Relaxed structures: Pnma Pd3B(001) on I4/mcm Cr5B3(101)

3 cells of Pd3B(001) on 4 of Cr5B3(101), with [100] along [010]; the film is strained by −1.3% and −1.7% in the plane and +1.8% along its normal. The learned potential PET-MAD placed the film on the substrate, for up to three pairs of terminations. DFT then relaxed up to 6 Å on each side of the interface, with the rest of the substrate held and the rest of the film rigid, and the same atoms of each slab alone.

The interface (90 B, 100 Cr and 90 Pd atoms), relaxed in r2SCAN+rVV10:
280
Lattice="5.4044 0 0 0 22.4457 0 0 0 38.4" pbc="T T F"
Cr 1 1.423 7.646
Cr 3.702 7.034 7.646
Cr 1 12.646 7.646
Cr 3.702 18.257 7.646
B 2.708 2.552 7.985
B 0.006 8.163 7.985
B 2.708 13.774 7.985
B 0.006 19.386 7.985
Cr 1.054 3.882 8.24
Cr 3.757 9.494 8.24
Cr 1.054 15.105 8.24
Cr 3.757 20.716 8.24
B 4.8 0.136 8.364
B 2.098 5.748 8.364
B 4.8 11.359 8.364
B 2.098 16.97 8.364
Cr 2.706 0.493 8.829
Cr 0.003 6.105 8.829
Cr 2.706 11.716 8.829
Cr 0.003 17.327 8.829
Cr 3.596 4.319 8.861
Cr 0.894 9.931 8.861
Cr 3.596 15.542 8.861
Cr 0.894 21.153 8.861
Cr 4.504 2.149 9.096
Cr 1.802 7.76 9.096
Cr 4.504 13.372 9.096
Cr 1.802 18.983 9.096
B 0.652 0.722 9.526
B 3.354 6.333 9.526
B 0.652 11.944 9.526
B 3.354 17.556 9.526
Cr 1.739 2.607 9.905
Cr 4.441 8.218 9.905
Cr 1.739 13.83 9.905
Cr 4.441 19.441 9.905
B 5.381 3.925 10.136
B 2.679 9.537 10.136
B 5.381 15.148 10.136
B 2.679 20.759 10.136
Cr 1.784 5.234 10.47
Cr 4.486 10.845 10.47
Cr 1.784 16.457 10.47
Cr 4.486 22.068 10.47
B 3.33 1.406 10.754
B 0.628 7.018 10.754
B 3.33 12.629 10.754
B 0.628 18.241 10.754
Cr 1.779 0.014 11.188
Cr 4.481 5.625 11.188
Cr 1.779 11.237 11.188
Cr 4.481 16.848 11.188
Cr 5.396 1.718 11.338
Cr 2.694 7.329 11.338
Cr 5.396 12.941 11.338
Cr 2.694 18.552 11.338
Cr 3.623 3.427 11.452
Cr 0.921 9.038 11.452
Cr 3.623 14.65 11.452
Cr 0.921 20.261 11.452
B 2.063 2.018 11.9
B 4.766 7.629 11.9
B 2.063 13.24 11.9
B 4.766 18.852 11.9
Cr 0.922 3.845 12.197
Cr 3.624 9.456 12.197
Cr 0.922 15.068 12.197
Cr 3.624 20.679 12.197
B 2.708 5.173 12.504
B 0.006 10.785 12.504
B 2.708 16.396 12.504
B 0.006 22.008 12.504
Cr 3.629 0.893 12.828
Cr 0.926 6.504 12.828
Cr 3.629 12.115 12.828
Cr 0.926 17.727 12.828
B 4.766 2.702 13.133
B 2.064 8.313 13.133
B 4.766 13.925 13.133
B 2.064 19.536 13.133
Cr 0.926 1.302 13.573
Cr 3.629 6.913 13.573
Cr 0.926 12.524 13.573
Cr 3.629 18.136 13.573
Cr 2.702 3.009 13.691
Cr 0 8.62 13.691
Cr 2.702 14.232 13.691
Cr 0 19.843 13.691
Cr 4.495 4.723 13.819
Cr 1.771 10.329 13.809
Cr 4.486 15.944 13.809
Cr 1.774 21.553 13.821
B 0.639 14.544 14.243
B 0.643 3.316 14.258
B 3.339 8.925 14.251
B 3.33 20.153 14.254
Cr 1.797 5.116 14.567
Cr 4.478 10.726 14.561
Cr 1.788 16.343 14.559
Cr 4.474 21.95 14.558
B 2.701 0.851 14.885
B 0.016 6.465 14.895
B 2.711 12.079 14.876
B 0.003 17.685 14.873
Cr 4.494 2.177 15.194
Cr 1.785 7.805 15.209
Cr 4.486 13.418 15.186
Cr 1.769 19.023 15.195
B 3.373 3.987 15.506
B 0.627 9.602 15.523
B 3.36 15.216 15.505
B 0.623 20.826 15.507
Cr 1.798 2.593 15.928
Cr 4.462 8.201 15.937
Cr 1.782 13.829 15.899
Cr 4.452 19.432 15.923
Cr 2.695 9.933 16.046
Cr 0.041 4.307 16.09
Cr 0.902 11.639 16.14
Cr 0.02 15.538 16.055
Cr 2.681 21.134 16.089
Cr 0.914 0.386 16.206
Cr 3.661 5.999 16.201
Cr 3.643 17.226 16.173
B 2.129 4.616 16.628
B 2.135 15.862 16.62
B 4.752 21.445 16.623
B 4.768 10.232 16.662
Cr 3.632 12.031 16.949
Cr 0.896 17.618 16.922
Cr 3.602 0.79 16.967
Cr 0.95 6.412 16.978
B 0.013 13.408 17.208
B 0.021 2.139 17.252
B 2.687 7.75 17.256
B 2.637 18.968 17.27
Cr 3.662 3.438 17.529
Cr 3.637 14.673 17.528
Cr 0.885 9.117 17.581
Cr 0.882 20.307 17.552
B 1.993 10.97 17.811
B 4.784 5.275 17.956
B 4.763 16.438 18.021
B 2.011 22.096 17.968
Cr 1.028 3.895 18.235
Cr 3.505 9.502 18.216
Cr 1.011 15.147 18.166
Cr 4.511 18.538 18.262
Cr 3.631 20.734 18.293
Cr 5.308 0.061 18.386
Cr 1.878 1.736 18.389
Cr 2.767 5.68 18.411
Cr 4.521 7.344 18.442
Cr 5.353 11.469 18.398
Cr 1.826 13.019 18.374
Cr 2.742 16.887 18.491
B 1.549 18.692 18.753
B 0.672 17.126 19.026
B 3.314 0.353 19.104
B 0.656 5.85 19.061
B 3.175 11.384 19.084
B 1.693 10.219 19.3
B 2.878 3.56 19.443
Pd 1.639 7.579 19.642
Pd 4.774 2.136 19.762
Pd 0.102 19.796 20.125
Pd 4.643 4.763 20.203
Pd 5.236 9.549 20.171
Pd 2.945 14.661 20.204
Pd 1.56 22.079 20.211
Pd 0.262 14.565 20.412
Pd 4.455 17.02 20.411
Pd 2.793 19.477 20.476
Pd 4.231 12.319 20.561
Pd 1.532 12.069 20.724
Pd 1.945 4.975 20.815
Pd 2.161 2.205 20.929
Pd 4.112 22.074 20.932
Pd 1.755 17.062 20.957
Pd 3.911 7.209 21.075
Pd 2.621 9.629 21.084
B 0.523 3.362 21.489
B 0.918 18.836 21.764
B 1.998 7.079 21.94
B 0.761 10.437 21.866
B 1.749 14.745 22.022
B 2.029 22.245 22.223
Pd 4.124 3.425 22.527
Pd 0.327 1.069 22.604
Pd 0.515 8.454 22.637
Pd 4.314 18.438 22.633
Pd 0.543 20.79 22.647
Pd 0.266 5.803 22.697
Pd 4.324 10.86 22.765
Pd 0.33 13.289 22.82
Pd 0.194 15.975 22.83
Pd 3.035 13.333 23.061
Pd 2.962 15.99 23.295
Pd 3.193 20.815 23.309
Pd 3.077 1.076 23.429
Pd 2.988 5.787 23.371
Pd 1.474 3.441 23.508
Pd 3.148 8.464 23.497
Pd 1.631 10.969 23.621
Pd 1.605 18.375 23.607
B 4.631 7.092 24.019
B 4.505 14.588 24.017
B 4.67 22.178 24.01
B 3.401 3.437 24.56
B 3.477 18.449 24.614
B 3.485 10.885 24.718
Pd 1.131 7.161 25.046
Pd 1.153 22.17 25.012
Pd 5.019 2.102 25.139
Pd 4.989 4.783 25.15
Pd 1.136 14.666 25.087
Pd 5.043 19.785 25.141
Pd 5.072 9.561 25.176
Pd 4.983 12.288 25.194
Pd 4.987 17.078 25.19
Pd 2.32 2.1 25.906
Pd 2.32 4.799 25.908
Pd 2.32 9.582 25.906
Pd 2.32 12.281 25.908
Pd 2.32 17.064 25.906
Pd 2.32 19.763 25.908
Pd 3.836 7.191 26.003
Pd 3.836 14.673 26.003
Pd 3.836 22.155 26.003
B 0.748 3.451 26.474
B 0.748 10.933 26.474
B 0.748 18.415 26.474
B 1.937 7.191 27.053
B 1.937 14.673 27.053
B 1.937 22.155 27.053
Pd 4.262 3.449 27.529
Pd 4.262 10.931 27.529
Pd 4.262 18.413 27.529
Pd 0.379 1.061 27.609
Pd 0.375 5.838 27.606
Pd 0.379 8.543 27.609
Pd 0.375 13.32 27.606
Pd 0.379 16.025 27.609
Pd 0.375 20.802 27.606
Pd 3.093 1.053 28.348
Pd 3.089 5.846 28.348
Pd 3.093 8.535 28.348
Pd 3.089 13.328 28.348
Pd 3.093 16.017 28.348
Pd 3.089 20.81 28.348
Pd 1.568 3.449 28.47
Pd 1.568 10.931 28.47
Pd 1.568 18.413 28.47
B 4.689 7.189 28.963
B 4.689 14.671 28.963
B 4.689 22.153 28.963
B 3.489 3.447 29.54
B 3.489 10.928 29.54
B 3.489 18.41 29.54
Pd 1.13 7.19 29.959
Pd 1.13 14.671 29.959
Pd 1.13 22.153 29.959
Pd 5.025 2.069 30.141
Pd 5.023 4.826 30.139
Pd 5.025 9.551 30.141
Pd 5.023 12.308 30.139
Pd 5.025 17.033 30.141
Pd 5.023 19.79 30.139
Pd 2.371 2.061 30.806
B 0.916 3.451 30.803
Pd 2.371 4.837 30.805
Pd 3.817 7.19 30.808
Pd 2.371 9.543 30.806
B 0.916 10.933 30.803
Pd 2.371 12.319 30.805
Pd 3.817 14.672 30.808
Pd 2.371 17.025 30.806
B 0.916 18.415 30.803
Pd 2.371 19.801 30.805
Pd 3.817 22.153 30.808

The strained slab of Pnma Pd3B(001) alone (30 B and 90 Pd atoms), relaxed in r2SCAN+rVV10:
120
Lattice="5.4044 0 0 0 22.4457 0 0 0 24" pbc="T T F"
Pd 5.087 2.067 6.718
B 3.631 3.455 6.703
Pd 5.087 4.843 6.718
Pd 1.141 7.196 6.722
Pd 5.087 9.548 6.719
B 3.631 10.937 6.704
Pd 5.087 12.325 6.718
Pd 1.142 14.678 6.722
Pd 5.086 17.03 6.719
B 3.631 18.419 6.704
Pd 5.087 19.807 6.718
Pd 1.142 22.16 6.721
Pd 2.341 2.079 7.409
Pd 2.34 4.831 7.412
Pd 2.34 9.561 7.41
Pd 2.34 12.313 7.412
Pd 2.34 17.043 7.41
Pd 2.341 19.795 7.412
Pd 3.85 7.196 7.58
Pd 3.85 14.678 7.58
Pd 3.85 22.16 7.58
B 0.778 3.454 7.973
B 0.778 10.937 7.973
B 0.778 18.419 7.974
B 1.998 7.195 8.573
B 1.998 14.676 8.572
B 1.999 22.158 8.572
Pd 4.274 3.455 9.049
Pd 4.274 10.937 9.049
Pd 4.274 18.419 9.05
Pd 0.391 1.056 9.178
Pd 0.39 5.854 9.179
Pd 0.39 8.537 9.179
Pd 0.39 13.336 9.179
Pd 0.391 16.019 9.179
Pd 0.39 20.818 9.179
Pd 3.085 1.062 9.922
Pd 3.085 5.847 9.924
Pd 3.086 8.544 9.923
Pd 3.085 13.329 9.924
Pd 3.086 16.026 9.922
Pd 3.086 20.812 9.924
Pd 1.563 3.455 9.993
Pd 1.563 10.936 9.993
Pd 1.564 18.419 9.993
B 4.656 7.196 10.481
B 4.656 14.678 10.481
B 4.656 22.162 10.481
B 3.451 3.452 11.05
B 3.451 10.934 11.05
B 3.451 18.416 11.051
Pd 1.147 7.194 11.538
Pd 1.147 14.676 11.538
Pd 1.147 22.158 11.537
Pd 5.04 2.111 11.619
Pd 5.04 4.793 11.618
Pd 5.04 9.593 11.619
Pd 5.04 12.275 11.618
Pd 5.04 17.075 11.619
Pd 5.04 19.757 11.618
Pd 2.335 2.103 12.377
Pd 2.336 4.802 12.379
Pd 2.335 9.585 12.377
Pd 2.336 12.284 12.379
Pd 2.335 17.067 12.377
Pd 2.336 19.766 12.379
Pd 3.851 7.194 12.474
Pd 3.851 14.675 12.474
Pd 3.851 22.157 12.474
B 0.763 3.454 12.945
B 0.763 10.935 12.945
B 0.763 18.417 12.945
B 1.952 7.194 13.524
B 1.952 14.676 13.524
B 1.952 22.157 13.524
Pd 4.277 3.452 14
Pd 4.277 10.934 14
Pd 4.277 18.416 14
Pd 0.394 1.064 14.08
Pd 0.39 5.841 14.077
Pd 0.394 8.546 14.08
Pd 0.39 13.323 14.077
Pd 0.394 16.028 14.08
Pd 0.39 20.805 14.077
Pd 3.108 1.056 14.819
Pd 3.104 5.849 14.819
Pd 3.108 8.537 14.819
Pd 3.104 13.331 14.819
Pd 3.108 16.019 14.819
Pd 3.104 20.813 14.819
Pd 1.583 3.452 14.941
Pd 1.583 10.934 14.941
Pd 1.583 18.415 14.941
B 4.704 7.191 15.434
B 4.704 14.673 15.434
B 4.704 22.155 15.434
B 3.504 3.449 16.011
B 3.504 10.931 16.011
B 3.504 18.413 16.011
Pd 1.146 7.192 16.43
Pd 1.146 14.674 16.43
Pd 1.146 22.156 16.43
Pd 5.04 2.072 16.612
Pd 5.038 4.829 16.61
Pd 5.04 9.554 16.612
Pd 5.038 12.311 16.61
Pd 5.04 17.035 16.612
Pd 5.038 19.793 16.61
Pd 2.386 2.064 17.277
B 0.931 3.453 17.274
Pd 2.386 4.84 17.276
Pd 3.833 7.192 17.279
Pd 2.386 9.546 17.277
B 0.931 10.935 17.274
Pd 2.386 12.322 17.276
Pd 3.833 14.674 17.279
Pd 2.386 17.028 17.277
B 0.931 18.417 17.274
Pd 2.386 19.804 17.276
Pd 3.833 22.156 17.279

The interface (90 B, 100 Cr and 90 Pd atoms), relaxed in r2SCAN+rVV10:
280
Lattice="5.4044 0 0 0 22.4457 0 0 0 38.4" pbc="T T F"
Cr 1.744 2.648 7.686
Cr 4.446 8.259 7.686
Cr 1.744 13.871 7.686
Cr 4.446 19.482 7.686
B 0.645 4.439 7.776
B 3.348 10.05 7.776
B 0.645 15.662 7.776
B 3.348 21.273 7.776
Cr 4.582 2.998 8.388
Cr 2.654 4.586 8.383
Cr 1.88 8.609 8.388
Cr 5.356 10.197 8.383
Cr 4.582 14.221 8.388
Cr 2.654 15.809 8.383
Cr 1.88 19.832 8.388
Cr 5.356 21.42 8.383
Cr 3.656 0.844 8.568
Cr 0.954 6.455 8.568
Cr 3.656 12.067 8.568
Cr 0.954 17.678 8.568
B 4.728 5.104 8.66
B 2.026 10.715 8.66
B 4.728 16.327 8.66
B 2.026 21.938 8.66
Cr 0.922 1.318 9.197
Cr 3.624 6.929 9.197
Cr 0.922 12.541 9.197
Cr 3.624 18.152 9.197
B 2.731 2.587 9.567
B 0.028 8.198 9.567
B 2.731 13.81 9.567
B 0.028 19.421 9.567
Cr 0.922 3.935 9.874
Cr 3.624 9.546 9.874
Cr 0.922 15.158 9.874
Cr 3.624 20.769 9.874
B 4.79 0.117 10.143
B 2.088 5.728 10.143
B 4.79 11.34 10.143
B 2.088 16.951 10.143
Cr 3.66 4.347 10.553
Cr 0.958 9.958 10.553
Cr 3.66 15.57 10.553
Cr 0.958 21.181 10.553
Cr 2.707 0.416 10.667
Cr 0.004 6.028 10.667
Cr 2.707 11.639 10.667
Cr 0.004 17.251 10.667
Cr 4.491 2.138 10.841
Cr 1.789 7.749 10.841
Cr 4.491 13.361 10.841
Cr 1.789 18.972 10.841
B 0.648 0.727 11.25
B 3.35 6.338 11.25
B 0.648 11.95 11.25
B 3.35 17.561 11.25
Cr 1.778 2.539 11.567
Cr 4.481 8.15 11.567
Cr 1.778 13.762 11.567
Cr 4.481 19.373 11.567
B 0.001 3.88 11.886
B 2.703 9.491 11.886
B 0.001 15.103 11.886
B 2.703 20.714 11.886
Cr 1.782 5.211 12.203
Cr 4.484 10.822 12.203
Cr 1.782 16.434 12.203
Cr 4.484 22.045 12.203
B 3.34 1.4 12.504
B 0.638 7.012 12.504
B 3.34 12.623 12.504
B 0.638 18.235 12.504
Cr 1.776 0 12.944
Cr 4.478 5.612 12.944
Cr 1.776 11.223 12.944
Cr 4.478 16.835 12.944
Cr 0 1.708 13.063
Cr 2.702 7.319 13.063
Cr 0 12.931 13.063
Cr 2.702 18.542 13.063
Cr 3.629 3.415 13.182
Cr 0.926 9.027 13.182
Cr 3.629 14.638 13.182
Cr 0.926 20.249 13.182
B 2.064 2.015 13.622
B 4.766 7.626 13.622
B 2.064 13.238 13.622
B 4.766 18.849 13.622
Cr 0.926 3.827 13.934
Cr 3.641 9.444 13.937
Cr 0.933 15.048 13.937
Cr 3.619 20.655 13.94
B 2.701 5.164 14.251
B 0.015 10.773 14.272
B 2.709 16.386 14.265
B 5.393 21.998 14.255
Cr 3.618 0.885 14.562
Cr 0.927 6.499 14.56
Cr 3.633 12.104 14.558
Cr 0.924 17.718 14.585
B 4.76 2.7 14.865
B 2.077 8.318 14.862
B 4.774 13.921 14.877
B 2.056 19.518 14.882
Cr 0.909 1.307 15.3
Cr 3.635 6.927 15.283
Cr 0.931 12.527 15.303
Cr 3.632 18.13 15.329
Cr 2.694 3.031 15.42
Cr 0.014 8.628 15.423
Cr 2.716 14.234 15.436
Cr 4.458 4.703 15.54
Cr 5.398 19.849 15.456
Cr 1.789 10.309 15.595
Cr 4.482 15.927 15.592
Cr 1.735 21.526 15.557
B 0.608 3.343 15.991
B 3.335 8.949 16.012
B 0.656 14.538 16.002
B 3.309 20.158 15.992
Cr 1.792 5.113 16.322
Cr 4.521 10.708 16.337
Cr 1.805 16.314 16.336
Cr 4.456 21.941 16.319
B 2.653 0.842 16.568
B 0.013 6.421 16.578
B 2.704 12.065 16.556
B 5.398 17.665 16.641
Cr 4.449 2.182 16.905
Cr 1.79 7.736 16.884
Cr 4.49 13.408 16.933
Cr 1.764 18.998 16.972
B 3.362 3.993 17.343
B 0.725 9.584 17.342
B 3.391 15.199 17.359
B 0.626 20.785 17.418
Cr 1.782 2.643 17.568
Cr 4.519 8.185 17.561
Cr 1.825 13.794 17.64
Cr 4.432 19.457 17.588
Cr 3.562 6.042 17.68
Cr 0.801 0.391 17.814
Cr 0.005 4.387 17.849
Cr 0.902 11.64 17.828
Cr 0.043 15.548 17.814
Cr 2.673 21.18 17.799
Cr 3.617 17.227 17.93
Cr 2.75 9.837 17.985
Cr 3.446 0.749 18.539
B 2.152 4.619 18.514
B 4.864 10.116 18.456
Cr 3.636 11.892 18.466
B 2.167 15.766 18.499
B 4.795 21.436 18.471
Cr 0.87 6.343 18.619
Cr 1.063 17.61 18.611
B 0.025 2.239 18.742
B 1.064 8.541 18.755
B 2.751 7.749 18.854
B 0.011 13.441 18.885
B 2.752 19.101 18.884
B 1.565 1.572 19.363
B 1.152 14.708 19.433
Pd 3.681 3.206 19.69
Pd 4.708 8.415 20.13
Pd 3.279 13.691 20.119
Pd 1.032 3.592 20.177
Pd 3.19 5.93 20.173
Pd 4.769 18.632 20.152
Pd 3.477 20.976 20.189
Pd 5.085 11.133 20.32
Pd 4.797 15.942 20.265
Pd 5.142 0.874 20.385
Pd 2.338 11.171 20.622
Pd 2.036 8.502 20.784
Pd 2.068 18.65 20.835
Pd 2.098 16.036 20.863
Pd 0.818 20.998 20.96
Pd 2.435 1.042 21.11
Pd 0.56 6.093 21.112
Pd 0.623 13.509 21.067
B 3.679 9.793 21.524
B 3.722 17.381 21.537
B 3.869 2.48 21.693
B 2.511 13.423 22.123
B 2.534 20.995 22.145
B 2.404 6.006 22.158
Pd 4.027 4.532 22.397
Pd 0.318 2.251 22.627
Pd 4.011 7.291 22.64
Pd 0.177 9.674 22.568
Pd 0.217 17.224 22.557
Pd 4.082 19.574 22.642
Pd 4.056 12.092 22.654
Pd 4.058 14.806 22.673
Pd 4.202 22.251 22.73
Pd 1.379 4.611 23.34
Pd 1.364 12.075 23.346
Pd 1.323 7.337 23.438
Pd 1.376 14.809 23.393
Pd 1.387 19.59 23.382
Pd 1.444 22.286 23.437
Pd 2.872 9.705 23.474
Pd 2.898 17.192 23.486
Pd 2.954 2.248 23.584
B 5.175 5.893 23.936
B 5.215 13.45 23.958
B 5.242 20.883 24.003
B 1.021 2.265 24.628
B 0.998 9.729 24.559
B 1.01 17.205 24.555
Pd 3.309 5.967 24.967
Pd 3.316 13.46 25.013
Pd 3.329 20.939 25.03
Pd 4.852 0.916 25.149
Pd 4.84 3.634 25.084
Pd 4.811 8.383 25.121
Pd 4.833 11.075 25.111
Pd 4.836 15.864 25.115
Pd 4.842 18.553 25.115
Pd 2.136 0.899 25.867
Pd 2.135 3.598 25.869
Pd 2.136 8.381 25.867
Pd 2.135 11.08 25.869
Pd 2.136 15.863 25.867
Pd 2.135 18.562 25.869
Pd 0.62 5.99 25.964
Pd 0.62 13.472 25.964
Pd 0.62 20.953 25.964
B 3.708 2.25 26.435
B 3.708 9.732 26.435
B 3.708 17.213 26.435
B 2.519 5.99 27.013
B 2.519 13.472 27.013
B 2.519 20.953 27.013
Pd 0.194 2.248 27.49
Pd 0.194 9.73 27.49
Pd 0.194 17.212 27.49
Pd 4.081 4.637 27.567
Pd 4.077 7.342 27.569
Pd 4.081 12.119 27.567
Pd 4.077 14.824 27.569
Pd 4.081 19.601 27.567
Pd 4.077 22.306 27.569
Pd 1.366 4.645 28.309
Pd 1.363 7.333 28.308
Pd 1.366 12.127 28.309
Pd 1.363 14.815 28.308
Pd 1.366 19.609 28.309
Pd 1.363 22.297 28.308
Pd 2.888 2.248 28.431
Pd 2.888 9.729 28.431
Pd 2.888 17.211 28.431
B 5.172 5.987 28.923
B 5.172 13.469 28.923
B 5.172 20.951 28.923
B 0.967 2.245 29.501
B 0.967 9.727 29.501
B 0.967 17.209 29.501
Pd 3.325 5.988 29.92
Pd 3.325 13.47 29.92
Pd 3.325 20.952 29.92
Pd 4.835 0.868 30.101
Pd 4.838 3.625 30.1
Pd 4.835 8.35 30.101
Pd 4.838 11.107 30.1
Pd 4.835 15.832 30.101
Pd 4.838 18.589 30.1
Pd 2.085 0.86 30.767
B 3.54 2.249 30.764
Pd 2.085 3.636 30.766
Pd 0.639 5.988 30.768
Pd 2.085 8.342 30.767
B 3.54 9.731 30.764
Pd 2.085 11.118 30.766
Pd 0.639 13.47 30.768
Pd 2.085 15.824 30.767
B 3.54 17.213 30.764
Pd 2.085 18.6 30.766
Pd 0.639 20.952 30.768
